Relaxed structures from a DFT study of these cases:
- a 2-atom Sn cluster on bare TiN(100)
- a single Sn adatom on bare TiN(100)
- a 3-atom Sn cluster on bare TiN(100)
- a 4-atom Sn cluster on bare TiN(100)
- a 5-atom Sn cluster on bare TiN(100)
- a 6-atom Sn cluster on bare TiN(100)

They can include metastable forms and reference structures, such as a clean host or a free molecule. Learned potentials proposed many of the starting structures, and made any amorphous part.

A slab (N52Sn5Ti52), relaxed in PBEsol with the first 52 atoms held:
109
Lattice="10.77 0 0 0 10.77 0 0 0 24.9" pbc="T T F"
N 0 0 2
Ti 2.071 0.414 2
N 4.142 0.828 2
Ti 6.214 1.243 2
N 8.285 1.657 2
Ti 10.356 2.071 2
N 1.657 2.485 2
Ti 3.728 2.9 2
N 5.799 3.314 2
Ti 7.87 3.728 2
N 9.942 4.142 2
Ti 1.243 4.556 2
N 3.314 4.971 2
Ti 5.385 5.385 2
N 7.456 5.799 2
Ti 9.527 6.214 2
N 0.828 6.628 2
Ti 2.9 7.042 2
N 4.971 7.456 2
Ti 7.042 7.87 2
N 9.113 8.285 2
Ti 0.414 8.699 2
N 2.485 9.113 2
Ti 4.556 9.527 2
N 6.628 9.942 2
Ti 8.699 10.356 2
Ti 0 0 4.112
N 2.071 0.414 4.112
Ti 4.142 0.828 4.112
N 6.214 1.243 4.112
Ti 8.285 1.657 4.112
N 10.356 2.071 4.112
Ti 1.657 2.485 4.112
N 3.728 2.9 4.112
Ti 5.799 3.314 4.112
N 7.87 3.728 4.112
Ti 9.942 4.142 4.112
N 1.243 4.556 4.112
Ti 3.314 4.971 4.112
N 5.385 5.385 4.112
Ti 7.456 5.799 4.112
N 9.527 6.214 4.112
Ti 0.828 6.628 4.112
N 2.9 7.042 4.112
Ti 4.971 7.456 4.112
N 7.042 7.87 4.112
Ti 9.113 8.285 4.112
N 0.414 8.699 4.112
Ti 2.485 9.113 4.112
N 4.556 9.527 4.112
Ti 6.628 9.942 4.112
N 8.699 10.356 4.112
N 0.002 0 6.231
Ti 2.073 0.42 6.221
N 4.144 0.829 6.233
Ti 6.215 1.245 6.204
N 8.285 1.655 6.228
Ti 10.356 2.08 6.202
Ti 3.722 2.902 6.219
N 5.797 3.312 6.229
Ti 7.869 3.728 6.203
N 9.939 4.143 6.237
Ti 1.243 4.557 6.211
N 3.313 4.974 6.235
Ti 5.381 5.377 6.2
N 7.456 5.797 6.231
Ti 9.53 6.208 6.223
N 0.829 6.625 6.239
Ti 2.896 7.047 6.204
N 4.973 7.457 6.213
Ti 7.05 7.864 6.198
N 9.116 8.281 6.233
Ti 0.418 8.692 6.21
N 2.486 9.115 6.229
Ti 4.554 9.53 6.19
N 6.631 9.939 6.215
Ti 8.705 10.354 6.194
N 1.654 2.487 6.251
Ti 4.22 0.776 8.237
Ti 8.244 1.642 8.234
Ti 5.842 3.314 8.236
Ti 3.342 5.04 8.245
Ti 7.391 5.791 8.233
Ti 4.975 7.474 8.194
Ti 9.109 8.32 8.239
Ti 2.495 9.073 8.23
Ti 6.646 9.929 8.195
Ti 10.735 10.718 8.229
N 2.078 0.416 8.323
N 10.353 2.058 8.295
Ti 1.649 2.511 8.321
N 3.726 2.895 8.292
N 7.844 3.722 8.333
Ti 9.881 4.138 8.282
N 1.24 4.573 8.321
N 9.525 6.215 8.274
Ti 0.866 6.659 8.269
N 7.03 7.874 8.334
N 0.419 8.711 8.341
N 4.577 9.521 8.345
N 6.227 1.226 8.354
N 5.388 5.397 8.355
N 2.916 7.059 8.372
N 8.692 10.336 8.353
Sn 3.865 2.906 10.546
Sn 9.467 6.242 10.485
Sn 2.087 0.436 10.601
Sn 10.232 2.1 10.604
Sn 1.195 4.543 10.774

A slab (N52Sn5Ti52), relaxed in RPBE with the first 52 atoms held:
109
Lattice="10.77 0 0 0 10.77 0 0 0 24.9" pbc="T T F"
N 0 0 2
Ti 2.071 0.414 2
N 4.142 0.828 2
Ti 6.214 1.243 2
N 8.285 1.657 2
Ti 10.356 2.071 2
N 1.657 2.485 2
Ti 3.728 2.9 2
N 5.799 3.314 2
Ti 7.87 3.728 2
N 9.942 4.142 2
Ti 1.243 4.556 2
N 3.314 4.971 2
Ti 5.385 5.385 2
N 7.456 5.799 2
Ti 9.527 6.214 2
N 0.828 6.628 2
Ti 2.9 7.042 2
N 4.971 7.456 2
Ti 7.042 7.87 2
N 9.113 8.285 2
Ti 0.414 8.699 2
N 2.485 9.113 2
Ti 4.556 9.527 2
N 6.628 9.942 2
Ti 8.699 10.356 2
Ti 0 0 4.112
N 2.071 0.414 4.112
Ti 4.142 0.828 4.112
N 6.214 1.243 4.112
Ti 8.285 1.657 4.112
N 10.356 2.071 4.112
Ti 1.657 2.485 4.112
N 3.728 2.9 4.112
Ti 5.799 3.314 4.112
N 7.87 3.728 4.112
Ti 9.942 4.142 4.112
N 1.243 4.556 4.112
Ti 3.314 4.971 4.112
N 5.385 5.385 4.112
Ti 7.456 5.799 4.112
N 9.527 6.214 4.112
Ti 0.828 6.628 4.112
N 2.9 7.042 4.112
Ti 4.971 7.456 4.112
N 7.042 7.87 4.112
Ti 9.113 8.285 4.112
N 0.414 8.699 4.112
Ti 2.485 9.113 4.112
N 4.556 9.527 4.112
Ti 6.628 9.942 4.112
N 8.699 10.356 4.112
Ti 2.067 0.413 6.277
N 4.143 0.83 6.282
Ti 6.224 1.249 6.285
N 8.285 1.661 6.299
Ti 10.345 2.083 6.276
N 1.653 2.486 6.291
Ti 3.724 2.9 6.273
N 5.801 3.316 6.287
Ti 7.881 3.735 6.284
N 9.939 4.144 6.295
Ti 1.228 4.562 6.275
N 3.314 4.97 6.282
Ti 5.396 5.387 6.279
N 7.457 5.8 6.294
Ti 9.526 6.2 6.283
N 0.827 6.625 6.299
Ti 2.893 7.037 6.282
N 4.971 7.456 6.284
Ti 7.046 7.863 6.28
N 9.113 8.284 6.287
Ti 0.414 8.685 6.284
N 2.484 9.111 6.285
Ti 4.557 9.528 6.28
N 6.629 9.943 6.284
Ti 8.7 10.367 6.278
N -0.001 10.769 6.284
Ti 4.138 0.832 8.309
Ti 1.649 2.487 8.335
Ti 5.798 3.314 8.316
Ti 3.318 4.969 8.314
Ti 4.973 7.457 8.312
Ti 9.114 8.286 8.315
Ti 2.483 9.107 8.314
Ti 6.63 9.949 8.311
Ti 0.001 10.763 8.316
Ti 8.299 1.666 8.397
N 10.376 2.062 8.392
N 7.852 3.723 8.393
Ti 9.927 4.153 8.425
N 1.257 4.541 8.391
Ti 7.452 5.803 8.411
N 9.525 6.232 8.392
Ti 0.828 6.611 8.397
N 2.072 0.409 8.472
N 6.208 1.243 8.48
N 3.729 2.899 8.469
N 5.376 5.386 8.465
N 2.907 7.042 8.468
N 7.038 7.884 8.466
N 0.414 8.699 8.479
N 4.556 9.529 8.478
N 8.701 10.351 8.466
Sn 9.48 2.458 11.323
Sn 0.549 5.213 11.323
Sn 8.325 5.221 11.28
Sn 1.127 2.836 12.94
Sn 9.472 4.454 13.827

A slab (N52Sn5Ti52), relaxed in PBEsol with the first 52 atoms held:
109
Lattice="10.77 0 0 0 10.77 0 0 0 24.9" pbc="T T F"
N 0 0 2
Ti 2.071 0.414 2
N 4.142 0.828 2
Ti 6.214 1.243 2
N 8.285 1.657 2
Ti 10.356 2.071 2
N 1.657 2.485 2
Ti 3.728 2.9 2
N 5.799 3.314 2
Ti 7.87 3.728 2
N 9.942 4.142 2
Ti 1.243 4.556 2
N 3.314 4.971 2
Ti 5.385 5.385 2
N 7.456 5.799 2
Ti 9.527 6.214 2
N 0.828 6.628 2
Ti 2.9 7.042 2
N 4.971 7.456 2
Ti 7.042 7.87 2
N 9.113 8.285 2
Ti 0.414 8.699 2
N 2.485 9.113 2
Ti 4.556 9.527 2
N 6.628 9.942 2
Ti 8.699 10.356 2
Ti 0 0 4.112
N 2.071 0.414 4.112
Ti 4.142 0.828 4.112
N 6.214 1.243 4.112
Ti 8.285 1.657 4.112
N 10.356 2.071 4.112
Ti 1.657 2.485 4.112
N 3.728 2.9 4.112
Ti 5.799 3.314 4.112
N 7.87 3.728 4.112
Ti 9.942 4.142 4.112
N 1.243 4.556 4.112
Ti 3.314 4.971 4.112
N 5.385 5.385 4.112
Ti 7.456 5.799 4.112
N 9.527 6.214 4.112
Ti 0.828 6.628 4.112
N 2.9 7.042 4.112
Ti 4.971 7.456 4.112
N 7.042 7.87 4.112
Ti 9.113 8.285 4.112
N 0.414 8.699 4.112
Ti 2.485 9.113 4.112
N 4.556 9.527 4.112
Ti 6.628 9.942 4.112
N 8.699 10.356 4.112
N -0.001 0.001 6.229
Ti 2.065 0.423 6.212
N 4.141 0.831 6.225
Ti 6.221 1.247 6.212
N 8.284 1.661 6.23
Ti 10.352 2.083 6.214
N 1.653 2.487 6.244
Ti 3.714 2.899 6.209
N 5.798 3.315 6.229
Ti 7.881 3.733 6.216
N 9.939 4.144 6.217
Ti 1.231 4.555 6.213
N 3.314 4.969 6.229
Ti 5.393 5.386 6.214
N 7.458 5.798 6.24
Ti 9.528 6.202 6.214
N 0.828 6.626 6.23
Ti 2.893 7.036 6.21
N 4.971 7.455 6.226
Ti 7.046 7.86 6.212
N 9.114 8.285 6.228
Ti 0.416 8.692 6.212
N 2.484 9.114 6.225
Ti 4.556 9.528 6.21
N 6.629 9.941 6.224
Ti 8.7 10.368 6.207
Ti 4.139 0.833 8.209
Ti 5.799 3.315 8.211
Ti 3.318 4.969 8.225
Ti 4.974 7.453 8.207
Ti 9.115 8.284 8.209
Ti 2.485 9.113 8.206
Ti 6.629 9.943 8.204
Ti -0.001 10.763 8.225
N 2.074 0.406 8.348
Ti 8.279 1.653 8.267
N 10.372 2.069 8.27
Ti 1.654 2.484 8.292
N 3.734 2.901 8.347
N 7.845 3.716 8.292
Ti 9.921 4.158 8.261
N 1.25 4.542 8.27
Ti 7.464 5.794 8.29
N 9.529 6.241 8.291
Ti 0.834 6.636 8.267
N 2.913 7.05 8.34
N 8.695 10.345 8.339
N 6.207 1.238 8.36
N 5.381 5.386 8.357
N 7.04 7.878 8.354
N 0.416 8.703 8.361
N 4.557 9.527 8.355
Sn 9.758 2.206 10.826
Sn 0.889 5.057 10.826
Sn 8.708 4.965 11.062
Sn 1.685 2.467 11.849
Sn 10.257 3.933 13.346

A slab (N52Sn6Ti52), relaxed in r2SCAN+rVV10 with the first 52 atoms held:
110
Lattice="10.77 0 0 0 10.77 0 0 0 24.9" pbc="T T F"
N 0 0 2
Ti 2.071 0.414 2
N 4.142 0.828 2
Ti 6.214 1.243 2
N 8.285 1.657 2
Ti 10.356 2.071 2
N 1.657 2.485 2
Ti 3.728 2.9 2
N 5.799 3.314 2
Ti 7.87 3.728 2
N 9.942 4.142 2
Ti 1.243 4.556 2
N 3.314 4.971 2
Ti 5.385 5.385 2
N 7.456 5.799 2
Ti 9.527 6.214 2
N 0.828 6.628 2
Ti 2.9 7.042 2
N 4.971 7.456 2
Ti 7.042 7.87 2
N 9.113 8.285 2
Ti 0.414 8.699 2
N 2.485 9.113 2
Ti 4.556 9.527 2
N 6.628 9.942 2
Ti 8.699 10.356 2
Ti 0 0 4.112
N 2.071 0.414 4.112
Ti 4.142 0.828 4.112
N 6.214 1.243 4.112
Ti 8.285 1.657 4.112
N 10.356 2.071 4.112
Ti 1.657 2.485 4.112
N 3.728 2.9 4.112
Ti 5.799 3.314 4.112
N 7.87 3.728 4.112
Ti 9.942 4.142 4.112
N 1.243 4.556 4.112
Ti 3.314 4.971 4.112
N 5.385 5.385 4.112
Ti 7.456 5.799 4.112
N 9.527 6.214 4.112
Ti 0.828 6.628 4.112
N 2.9 7.042 4.112
Ti 4.971 7.456 4.112
N 7.042 7.87 4.112
Ti 9.113 8.285 4.112
N 0.414 8.699 4.112
Ti 2.485 9.113 4.112
N 4.556 9.527 4.112
Ti 6.628 9.942 4.112
N 8.699 10.356 4.112
N 4.141 0.824 6.247
Ti 6.213 1.247 6.225
Ti 10.359 2.063 6.226
N 5.804 3.312 6.247
Ti 7.864 3.721 6.221
N 9.945 4.145 6.24
Ti 1.256 4.549 6.218
N 7.456 5.799 6.25
Ti 9.524 6.225 6.209
N 0.827 6.631 6.238
Ti 2.9 7.031 6.221
N 4.968 7.452 6.249
Ti 7.037 7.871 6.223
Ti 0.408 8.716 6.227
Ti 4.559 9.532 6.221
N 10.764 0.003 6.262
Ti 2.071 0.417 6.263
N 8.285 1.659 6.257
N 1.661 2.483 6.268
Ti 3.738 2.893 6.254
N 3.319 4.966 6.263
Ti 5.389 5.371 6.255
N 9.107 8.292 6.258
N 2.482 9.113 6.256
N 6.625 9.943 6.255
Ti 8.684 10.37 6.273
Ti 9.954 4.156 8.235
Ti 0.813 6.627 8.235
Ti 10.752 0.002 8.301
Ti 4.177 0.797 8.329
N 6.215 1.242 8.254
Ti 1.623 2.516 8.304
Ti 5.834 3.28 8.33
N 7.907 3.765 8.309
Ti 3.28 5.002 8.299
N 5.38 5.375 8.345
Ti 7.508 5.796 8.281
Ti 4.975 7.486 8.265
N 7.036 7.873 8.337
Ti 9.104 8.255 8.273
Ti 2.491 9.054 8.283
N 4.538 9.481 8.321
Ti 6.572 9.945 8.342
N 2.07 0.42 8.355
Ti 8.269 1.726 8.35
N 10.354 2.095 8.355
N 3.734 2.897 8.403
N 1.237 4.566 8.396
N 9.528 6.222 8.397
N 2.886 7.042 8.383
N 0.4 8.683 8.354
N 8.695 10.358 8.375
Sn 2.098 0.229 10.628
Sn 5.597 5.408 10.615
Sn 8.44 10.557 10.632
Sn 3.844 2.821 10.844
Sn 5.199 0.006 11.153
Sn 6.972 2.645 11.159

A slab (N52Sn6Ti52), relaxed in r2SCAN+rVV10 with the first 52 atoms held:
110
Lattice="10.77 0 0 0 10.77 0 0 0 24.9" pbc="T T F"
N 0 0 2
Ti 2.071 0.414 2
N 4.142 0.828 2
Ti 6.214 1.243 2
N 8.285 1.657 2
Ti 10.356 2.071 2
N 1.657 2.485 2
Ti 3.728 2.9 2
N 5.799 3.314 2
Ti 7.87 3.728 2
N 9.942 4.142 2
Ti 1.243 4.556 2
N 3.314 4.971 2
Ti 5.385 5.385 2
N 7.456 5.799 2
Ti 9.527 6.214 2
N 0.828 6.628 2
Ti 2.9 7.042 2
N 4.971 7.456 2
Ti 7.042 7.87 2
N 9.113 8.285 2
Ti 0.414 8.699 2
N 2.485 9.113 2
Ti 4.556 9.527 2
N 6.628 9.942 2
Ti 8.699 10.356 2
Ti 0 0 4.112
N 2.071 0.414 4.112
Ti 4.142 0.828 4.112
N 6.214 1.243 4.112
Ti 8.285 1.657 4.112
N 10.356 2.071 4.112
Ti 1.657 2.485 4.112
N 3.728 2.9 4.112
Ti 5.799 3.314 4.112
N 7.87 3.728 4.112
Ti 9.942 4.142 4.112
N 1.243 4.556 4.112
Ti 3.314 4.971 4.112
N 5.385 5.385 4.112
Ti 7.456 5.799 4.112
N 9.527 6.214 4.112
Ti 0.828 6.628 4.112
N 2.9 7.042 4.112
Ti 4.971 7.456 4.112
N 7.042 7.87 4.112
Ti 9.113 8.285 4.112
N 0.414 8.699 4.112
Ti 2.485 9.113 4.112
N 4.556 9.527 4.112
Ti 6.628 9.942 4.112
N 8.699 10.356 4.112
Ti 2.083 0.415 6.245
Ti 6.189 1.229 6.222
N 8.282 1.657 6.243
Ti 10.371 2.076 6.23
Ti 3.726 2.881 6.233
N 5.799 3.31 6.247
Ti 7.876 3.724 6.225
Ti 5.367 5.39 6.238
N 7.455 5.797 6.24
Ti 9.537 6.214 6.216
Ti 2.899 7.044 6.237
N 4.967 7.454 6.25
Ti 7.027 7.87 6.219
N 9.108 8.288 6.242
Ti 0.424 8.696 6.233
N 2.48 9.112 6.244
N 6.624 9.938 6.249
Ti 8.697 10.363 6.228
N 0.002 0.002 6.252
N 4.14 0.824 6.265
N 1.66 2.491 6.262
N 9.948 4.147 6.255
Ti 1.259 4.574 6.269
N 3.318 4.969 6.255
N 0.829 6.631 6.255
Ti 4.541 9.521 6.265
Ti 8.285 1.661 8.239
Ti 7.45 5.799 8.238
Ti 9.104 8.285 8.238
Ti 10.728 -0.001 8.305
N 2.077 0.418 8.336
Ti 1.665 2.487 8.288
N 3.739 2.903 8.345
Ti 5.808 3.307 8.251
Ti 9.906 4.145 8.268
Ti 3.366 4.984 8.334
Ti 0.806 6.671 8.346
N 2.9 7.042 8.267
Ti 4.985 7.417 8.326
N 0.367 8.715 8.321
Ti 2.443 9.075 8.311
Ti 6.647 9.94 8.261
Ti 4.154 0.837 8.418
N 6.23 1.24 8.35
N 10.342 2.086 8.358
N 7.875 3.725 8.392
N 1.242 4.568 8.383
N 5.423 5.362 8.357
N 9.511 6.223 8.359
N 7.049 7.864 8.366
N 4.558 9.525 8.373
N 8.689 10.36 8.399
Sn 1.418 4.757 10.678
Sn 1.673 0.151 10.752
Sn 4.323 9.07 10.807
Sn 4.139 6.076 11.237
Sn 1.499 7.801 11.224
Sn 4.289 1.104 11.485

A slab (N52Sn6Ti52), relaxed in r2SCAN+rVV10 with the first 52 atoms held:
110
Lattice="10.77 0 0 0 10.77 0 0 0 24.9" pbc="T T F"
N 0 0 2
Ti 2.071 0.414 2
N 4.142 0.828 2
Ti 6.214 1.243 2
N 8.285 1.657 2
Ti 10.356 2.071 2
N 1.657 2.485 2
Ti 3.728 2.9 2
N 5.799 3.314 2
Ti 7.87 3.728 2
N 9.942 4.142 2
Ti 1.243 4.556 2
N 3.314 4.971 2
Ti 5.385 5.385 2
N 7.456 5.799 2
Ti 9.527 6.214 2
N 0.828 6.628 2
Ti 2.9 7.042 2
N 4.971 7.456 2
Ti 7.042 7.87 2
N 9.113 8.285 2
Ti 0.414 8.699 2
N 2.485 9.113 2
Ti 4.556 9.527 2
N 6.628 9.942 2
Ti 8.699 10.356 2
Ti 0 0 4.112
N 2.071 0.414 4.112
Ti 4.142 0.828 4.112
N 6.214 1.243 4.112
Ti 8.285 1.657 4.112
N 10.356 2.071 4.112
Ti 1.657 2.485 4.112
N 3.728 2.9 4.112
Ti 5.799 3.314 4.112
N 7.87 3.728 4.112
Ti 9.942 4.142 4.112
N 1.243 4.556 4.112
Ti 3.314 4.971 4.112
N 5.385 5.385 4.112
Ti 7.456 5.799 4.112
N 9.527 6.214 4.112
Ti 0.828 6.628 4.112
N 2.9 7.042 4.112
Ti 4.971 7.456 4.112
N 7.042 7.87 4.112
Ti 9.113 8.285 4.112
N 0.414 8.699 4.112
Ti 2.485 9.113 4.112
N 4.556 9.527 4.112
Ti 6.628 9.942 4.112
N 8.699 10.356 4.112
N 0.001 0.003 6.249
Ti 2.086 0.435 6.234
Ti 6.192 1.245 6.233
Ti 10.363 2.075 6.237
Ti 3.727 2.902 6.235
Ti 7.858 3.722 6.226
Ti 1.26 4.545 6.238
Ti 5.371 5.376 6.233
Ti 9.521 6.207 6.231
N 0.828 6.627 6.247
Ti 2.904 7.036 6.223
Ti 7.037 7.868 6.236
N 9.111 8.285 6.245
Ti 0.411 8.701 6.224
N 2.485 9.115 6.249
Ti 4.561 9.525 6.225
Ti 8.687 10.364 6.23
N 4.139 0.83 6.252
N 8.284 1.658 6.255
N 1.66 2.487 6.274
N 5.798 3.314 6.265
N 9.944 4.141 6.252
N 3.311 4.968 6.252
N 7.454 5.796 6.254
N 4.971 7.454 6.26
N 6.625 9.942 6.26
Ti 0.003 0.013 8.249
Ti 0.826 6.628 8.249
Ti 9.113 8.287 8.243
Ti 2.483 9.114 8.248
N 2.054 0.397 8.336
Ti 4.13 0.819 8.336
N 6.221 1.236 8.288
Ti 8.285 1.652 8.29
N 3.754 2.906 8.279
N 7.891 3.732 8.298
Ti 9.954 4.135 8.263
N 1.222 4.566 8.341
Ti 3.297 4.975 8.337
N 5.387 5.392 8.29
Ti 7.462 5.804 8.291
Ti 4.968 7.466 8.297
Ti 6.629 9.927 8.297
N 10.357 2.069 8.387
Ti 1.687 2.492 8.368
Ti 5.785 3.311 8.376
N 9.529 6.218 8.384
N 2.883 7.052 8.352
N 7.049 7.878 8.384
N 0.412 8.7 8.381
N 4.546 9.511 8.363
N 8.71 10.351 8.372
Sn 5.973 1.094 10.805
Sn 5.129 5.439 10.798
Sn 7.435 3.631 11.057
Sn 2.986 1.259 11.218
Sn 2.421 4.164 11.216
Sn 4.762 3.113 12.86

A slab (N52Sn6Ti52), relaxed in r2SCAN+rVV10 with the first 52 atoms held:
110
Lattice="10.77 0 0 0 10.77 0 0 0 24.9" pbc="T T F"
N 0 0 2
Ti 2.071 0.414 2
N 4.142 0.828 2
Ti 6.214 1.243 2
N 8.285 1.657 2
Ti 10.356 2.071 2
N 1.657 2.485 2
Ti 3.728 2.9 2
N 5.799 3.314 2
Ti 7.87 3.728 2
N 9.942 4.142 2
Ti 1.243 4.556 2
N 3.314 4.971 2
Ti 5.385 5.385 2
N 7.456 5.799 2
Ti 9.527 6.214 2
N 0.828 6.628 2
Ti 2.9 7.042 2
N 4.971 7.456 2
Ti 7.042 7.87 2
N 9.113 8.285 2
Ti 0.414 8.699 2
N 2.485 9.113 2
Ti 4.556 9.527 2
N 6.628 9.942 2
Ti 8.699 10.356 2
Ti 0 0 4.112
N 2.071 0.414 4.112
Ti 4.142 0.828 4.112
N 6.214 1.243 4.112
Ti 8.285 1.657 4.112
N 10.356 2.071 4.112
Ti 1.657 2.485 4.112
N 3.728 2.9 4.112
Ti 5.799 3.314 4.112
N 7.87 3.728 4.112
Ti 9.942 4.142 4.112
N 1.243 4.556 4.112
Ti 3.314 4.971 4.112
N 5.385 5.385 4.112
Ti 7.456 5.799 4.112
N 9.527 6.214 4.112
Ti 0.828 6.628 4.112
N 2.9 7.042 4.112
Ti 4.971 7.456 4.112
N 7.042 7.87 4.112
Ti 9.113 8.285 4.112
N 0.414 8.699 4.112
Ti 2.485 9.113 4.112
N 4.556 9.527 4.112
Ti 6.628 9.942 4.112
N 8.699 10.356 4.112
Ti 6.2 1.249 6.212
N 8.285 1.659 6.247
Ti 10.368 2.066 6.228
Ti 3.738 2.894 6.234
Ti 7.854 3.727 6.221
N 9.941 4.143 6.241
Ti 1.26 4.544 6.229
N 7.453 5.799 6.25
Ti 9.521 6.22 6.215
N 0.828 6.631 6.239
Ti 2.908 7.033 6.226
Ti 7.031 7.867 6.229
N 9.109 8.289 6.24
Ti 0.412 8.718 6.226
Ti 4.551 9.531 6.227
N 6.626 9.941 6.247
Ti 8.702 10.361 6.236
N 0.002 0.007 6.255
Ti 2.078 0.433 6.257
N 4.142 0.825 6.255
N 1.662 2.488 6.258
N 5.8 3.312 6.254
N 3.315 4.966 6.257
Ti 5.375 5.367 6.255
N 4.969 7.452 6.254
N 2.483 9.114 6.253
Ti 9.946 4.139 8.232
Ti 0.814 6.625 8.231
Ti 9.107 8.294 8.24
Ti 10.727 0.009 8.292
N 2.074 0.409 8.343
N 6.232 1.231 8.285
Ti 8.273 1.668 8.259
Ti 1.663 2.533 8.333
N 3.755 2.881 8.294
N 7.888 3.74 8.337
Ti 3.273 4.962 8.331
N 5.394 5.379 8.342
Ti 7.495 5.806 8.256
Ti 4.968 7.487 8.286
Ti 2.48 9.071 8.258
Ti 6.632 9.948 8.26
Ti 4.18 0.811 8.355
N 10.341 2.089 8.358
Ti 5.813 3.281 8.356
N 1.209 4.579 8.363
N 9.522 6.221 8.387
N 2.878 7.047 8.365
N 7.048 7.876 8.37
N 0.406 8.692 8.369
N 4.553 9.505 8.352
N 8.696 10.358 8.409
Sn 1.863 0.561 10.669
Sn 5.179 5.527 10.672
Sn 2.995 3.395 11.154
Sn 4.671 0.453 11.355
Sn 6.344 2.969 11.354
Sn 4.344 2.487 13.511

A slab (N52Sn6Ti52), relaxed in RPBE with the first 52 atoms held:
110
Lattice="10.77 0 0 0 10.77 0 0 0 24.9" pbc="T T F"
N 0 0 2
Ti 2.071 0.414 2
N 4.142 0.828 2
Ti 6.214 1.243 2
N 8.285 1.657 2
Ti 10.356 2.071 2
N 1.657 2.485 2
Ti 3.728 2.9 2
N 5.799 3.314 2
Ti 7.87 3.728 2
N 9.942 4.142 2
Ti 1.243 4.556 2
N 3.314 4.971 2
Ti 5.385 5.385 2
N 7.456 5.799 2
Ti 9.527 6.214 2
N 0.828 6.628 2
Ti 2.9 7.042 2
N 4.971 7.456 2
Ti 7.042 7.87 2
N 9.113 8.285 2
Ti 0.414 8.699 2
N 2.485 9.113 2
Ti 4.556 9.527 2
N 6.628 9.942 2
Ti 8.699 10.356 2
Ti 0 0 4.112
N 2.071 0.414 4.112
Ti 4.142 0.828 4.112
N 6.214 1.243 4.112
Ti 8.285 1.657 4.112
N 10.356 2.071 4.112
Ti 1.657 2.485 4.112
N 3.728 2.9 4.112
Ti 5.799 3.314 4.112
N 7.87 3.728 4.112
Ti 9.942 4.142 4.112
N 1.243 4.556 4.112
Ti 3.314 4.971 4.112
N 5.385 5.385 4.112
Ti 7.456 5.799 4.112
N 9.527 6.214 4.112
Ti 0.828 6.628 4.112
N 2.9 7.042 4.112
Ti 4.971 7.456 4.112
N 7.042 7.87 4.112
Ti 9.113 8.285 4.112
N 0.414 8.699 4.112
Ti 2.485 9.113 4.112
N 4.556 9.527 4.112
Ti 6.628 9.942 4.112
N 8.699 10.356 4.112
N 10.765 0.004 6.303
Ti 2.074 0.421 6.308
N 4.141 0.825 6.295
Ti 6.209 1.248 6.281
N 8.284 1.658 6.3
Ti 10.359 2.066 6.273
N 1.66 2.483 6.307
Ti 3.737 2.893 6.289
N 5.801 3.313 6.293
Ti 7.863 3.72 6.267
N 9.945 4.144 6.277
Ti 1.257 4.549 6.265
N 3.319 4.967 6.303
Ti 5.386 5.369 6.3
N 7.454 5.798 6.289
Ti 9.524 6.22 6.255
N 0.828 6.63 6.275
Ti 2.901 7.033 6.267
N 4.969 7.453 6.288
Ti 7.037 7.872 6.271
N 9.108 8.292 6.294
Ti 0.41 8.713 6.273
N 2.483 9.114 6.296
Ti 4.559 9.534 6.266
N 6.627 9.945 6.3
Ti 8.686 10.369 6.32
Ti 9.958 4.155 8.3
Ti 7.497 5.792 8.344
Ti 0.816 6.627 8.3
Ti 4.976 7.479 8.326
Ti 9.106 8.255 8.33
Ti 2.49 9.065 8.347
Ti 10.756 0.004 8.366
Ti 4.159 0.815 8.415
N 6.212 1.244 8.367
Ti 8.271 1.721 8.406
N 10.354 2.094 8.443
Ti 1.643 2.513 8.376
N 3.731 2.898 8.45
Ti 5.811 3.288 8.41
N 7.9 3.755 8.403
Ti 3.29 4.986 8.372
N 5.381 5.383 8.446
N 7.038 7.871 8.435
N 0.403 8.683 8.446
N 4.544 9.492 8.411
Ti 6.581 9.945 8.402
N 2.066 0.417 8.452
N 1.236 4.566 8.483
N 9.529 6.218 8.485
N 2.889 7.043 8.472
N 8.699 10.352 8.484
Sn 2.09 0.248 10.833
Sn 5.578 5.371 10.827
Sn 8.406 10.621 10.833
Sn 3.816 2.82 11.199
Sn 6.98 2.666 11.414
Sn 5.173 10.744 11.392
